Relaxed structures: Pnnm RuAs2(010) on P63/mmc MoTe2(0001)

2 cells of RuAs2(010) on 3 of MoTe2(0001), with [101] along [1-100]; the film is strained by +2.6% and −2.0% in the plane and +0.4% along its normal. The learned potential PET-MAD placed the film on the substrate, for up to three pairs of terminations. DFT then relaxed up to 6 Å on each side of the interface, with the rest of the substrate held and the rest of the film rigid, and the same atoms of each slab alone.

The interface (32 As, 12 Mo, 16 Ru and 24 Te atoms), relaxed in r2SCAN+rVV10:
84
Lattice="0 6.1415 0 -5.3187 -3.0708 0 0 0 64" pbc="T T F"
Te -3.551 -2.047 6.751
Te -1.778 1.024 6.751
Te -0.005 4.094 6.751
Mo -1.78 -1.023 8.54
Mo -3.553 2.048 8.54
Mo -0.007 2.048 8.54
Te -3.552 -2.047 10.334
Te -1.779 1.024 10.334
Te -0.006 4.094 10.334
Te -1.773 -1.024 13.812
Te -3.546 2.047 13.812
Te 0 2.047 13.812
Mo -3.546 -2.047 15.607
Mo -1.773 1.024 15.607
Mo 0 4.094 15.607
Te -1.773 -1.024 17.403
Te -3.546 2.047 17.403
Te 0 2.047 17.403
Te -3.546 -2.047 20.932
Te -1.773 1.024 20.932
Te 0 4.094 20.932
Mo -1.773 -1.024 22.727
Mo -3.546 2.047 22.727
Mo 0 2.047 22.727
Te -3.546 -2.047 24.523
Te -1.773 1.024 24.523
Te 0 4.094 24.523
Te -1.781 -0.932 27.869
Te -3.551 2.129 27.87
Te -0.016 2.132 28.087
Mo -1.962 1.007 29.749
Mo -3.386 4.093 29.725
Mo -0.005 4.378 29.728
Te -0.008 2.133 31.271
Te -1.774 -0.958 31.639
Te -3.569 2.174 31.628
As -3.949 -0.239 33.989
As -1.217 1.321 34.009
Ru -3.422 1.993 34.819
Ru -0.805 3.608 34.892
As -3.018 4.323 35.614
As -0.307 5.876 35.634
As -3.009 1.292 37.033
As -0.368 2.852 37.067
Ru -3.482 -0.982 37.875
Ru -0.8 0.557 37.881
As -3.927 2.885 38.705
As -1.284 4.44 38.725
As -3.924 -0.185 40.142
As -1.265 1.351 40.142
Ru -3.473 2.091 40.981
Ru -0.814 3.626 40.981
As -3.018 4.376 41.811
As -0.359 5.911 41.811
As -3.015 1.304 43.257
As -0.356 2.839 43.257
Ru -3.471 -0.978 44.088
Ru -0.811 0.557 44.088
As -3.923 2.883 44.926
As -1.264 4.418 44.926
As -3.924 -0.185 46.362
As -1.265 1.351 46.362
Ru -3.473 2.091 47.2
Ru -0.814 3.626 47.2
As -3.018 4.376 48.03
As -0.359 5.911 48.03
As -3.015 1.304 49.477
As -0.356 2.839 49.477
Ru -3.471 -0.978 50.308
Ru -0.811 0.557 50.308
As -3.923 2.883 51.145
As -1.264 4.418 51.145
As -3.925 -0.178 52.572
As -1.265 1.357 52.572
Ru -3.462 2.086 53.406
Ru -0.803 3.621 53.406
As -3.004 4.371 54.236
As -0.345 5.906 54.236
As -2.997 1.283 55.692
As -0.338 2.819 55.692
Ru -3.435 -1.032 56.416
Ru -0.776 0.503 56.416
As -3.913 2.86 57.364
As -1.253 4.395 57.364

The strained slab of Pnnm RuAs2(010) alone (32 As and 16 Ru atoms), relaxed in r2SCAN+rVV10:
48
Lattice="0 6.1415 0 -5.3187 -3.0708 0 0 0 38.4" pbc="T T F"
As -3.938 -0.14 7.444
As -1.279 1.395 7.444
Ru -3.454 2.092 8.451
Ru -0.795 3.627 8.45
As -3.033 -1.708 9.137
As -0.373 -0.173 9.136
As -3.035 1.368 10.608
As -0.376 2.904 10.608
Ru -3.492 -0.913 11.433
Ru -0.833 0.623 11.432
As -3.957 2.962 12.265
As -1.297 4.497 12.265
As -3.941 -0.125 13.696
As -1.282 1.41 13.696
Ru -3.49 2.15 14.534
Ru -0.831 3.686 14.534
As -3.035 -1.706 15.364
As -0.376 -0.171 15.364
As -3.032 1.364 16.811
As -0.373 2.899 16.811
Ru -3.487 -0.918 17.642
Ru -0.828 0.617 17.642
As -3.94 2.943 18.48
As -1.281 4.478 18.48
As -3.941 -0.125 19.916
As -1.282 1.41 19.916
Ru -3.49 2.15 20.754
Ru -0.831 3.686 20.754
As -3.035 -1.706 21.584
As -0.376 -0.171 21.584
As -3.032 1.364 23.03
As -0.373 2.899 23.03
Ru -3.487 -0.918 23.862
Ru -0.828 0.617 23.862
As -3.94 2.943 24.699
As -1.281 4.478 24.699
As -3.942 -0.119 26.125
As -1.282 1.417 26.125
Ru -3.479 2.146 26.959
Ru -0.82 3.681 26.959
As -3.021 -1.711 27.789
As -0.362 -0.176 27.789
As -3.014 1.343 29.246
As -0.355 2.878 29.246
Ru -3.452 -0.973 29.97
Ru -0.793 0.563 29.97
As -3.929 2.92 30.918
As -1.27 4.455 30.918
